Relaxed structures from a DFT study of the reaction Ga(CH3)3(g) → Ga(CH3)2* + CH3* (dissociative adsorption; Ga(CH3)2 goes to the N atom and CH3 to the Ga atom) at two bonded surface atoms (bare Ga and bare N) on clean GaN(10-10)

They can include metastable forms and reference structures, such as a clean host or a free molecule. Learned potentials proposed many of the starting structures, and made any amorphous part.

A slab (C3Ga49H25N48), relaxed in r2SCAN+rVV10 with the first 48 atoms held:
125
Lattice="12.7076 0 0 0 10.3482 0 0 0 25" pbc="T T F"
H 0 4.658 6
H 3.177 4.658 6
H 6.354 4.658 6
H 9.531 4.658 6
H 0 9.832 6
H 3.177 9.832 6
H 6.354 9.832 6
H 9.531 9.832 6
H 0 2.281 6.529
H 3.177 2.281 6.529
H 6.354 2.281 6.529
H 9.531 2.281 6.529
H 0 7.455 6.529
H 3.177 7.455 6.529
H 6.354 7.455 6.529
H 9.531 7.455 6.529
Ga 0 0 7.483
Ga 3.177 0 7.483
Ga 6.354 0 7.483
Ga 9.531 0 7.483
N 0 1.949 7.483
N 3.177 1.949 7.483
N 6.354 1.949 7.483
N 9.531 1.949 7.483
Ga 0 5.174 7.483
Ga 3.177 5.174 7.483
Ga 6.354 5.174 7.483
Ga 9.531 5.174 7.483
N 0 7.123 7.483
N 3.177 7.123 7.483
N 6.354 7.123 7.483
N 9.531 7.123 7.483
Ga 1.589 2.587 8.4
Ga 4.765 2.587 8.4
Ga 7.942 2.587 8.4
Ga 11.119 2.587 8.4
N 1.589 4.536 8.4
N 4.765 4.536 8.4
N 7.942 4.536 8.4
N 11.119 4.536 8.4
Ga 1.589 7.761 8.4
Ga 4.765 7.761 8.4
Ga 7.942 7.761 8.4
Ga 11.119 7.761 8.4
N 1.589 9.71 8.4
N 4.765 9.71 8.4
N 7.942 9.71 8.4
N 11.119 9.71 8.4
N 1.59 1.924 10.224
N 4.765 1.923 10.219
N 7.941 1.924 10.224
N 11.119 1.921 10.22
Ga 1.586 5.135 10.243
Ga 4.765 5.145 10.233
Ga 7.945 5.135 10.243
Ga 11.119 5.136 10.245
N 1.59 7.097 10.22
N 4.765 7.103 10.215
N 7.941 7.097 10.22
N 11.12 7.1 10.229
Ga 1.588 10.305 10.247
Ga 4.765 10.306 10.245
Ga 7.943 10.305 10.247
Ga 11.119 10.301 10.249
Ga 3.182 2.577 11.109
Ga 6.349 2.577 11.109
Ga 9.532 2.585 11.108
Ga 12.706 2.585 11.108
Ga 0.006 7.757 11.123
Ga 3.178 7.771 11.109
Ga 6.353 7.771 11.109
Ga 9.525 7.757 11.122
N 0 4.521 11.161
N 3.186 4.514 11.154
N 6.344 4.515 11.154
N 9.531 4.521 11.161
N 0.001 9.692 11.163
N 3.178 9.706 11.163
N 6.353 9.706 11.163
N 9.53 9.692 11.163
N 3.197 1.913 13.012
N 6.334 1.912 13.013
N 9.532 1.891 12.995
N 12.706 1.891 12.994
Ga 3.151 5.153 13.03
Ga 6.379 5.153 13.032
N 0.012 7.076 13.018
N 3.179 7.086 12.965
N 6.352 7.085 12.967
N 9.52 7.075 13.017
Ga 9.535 5.128 13.087
Ga 12.704 5.129 13.087
Ga 0.005 10.289 13.089
Ga 3.186 10.296 13.096
Ga 6.345 10.296 13.096
Ga 9.527 10.289 13.089
Ga 1.586 2.705 13.629
Ga 7.945 2.705 13.629
Ga 11.119 2.711 13.637
Ga 4.765 2.73 13.686
Ga 1.608 7.883 13.698
Ga 4.765 7.872 13.679
Ga 7.924 7.883 13.696
Ga 11.12 7.887 13.65
N 1.595 4.495 13.859
N 7.936 4.495 13.858
N 11.119 4.502 13.89
N 4.765 4.573 13.906
N 1.594 9.688 13.894
N 4.765 9.673 13.901
N 7.937 9.688 13.894
N 11.119 9.68 13.889
H 2.258 6.102 15.56
H 7.265 6.083 15.583
H 3.291 7.563 15.84
Ga 4.757 5.325 15.852
H 6.237 7.548 15.85
C 3.128 6.505 16.091
C 6.392 6.491 16.106
H 3.837 2.994 16.385
H 5.619 2.97 16.385
C 4.735 3.536 16.714
H 2.883 6.502 17.159
H 6.629 6.492 17.175
H 4.736 3.501 17.805
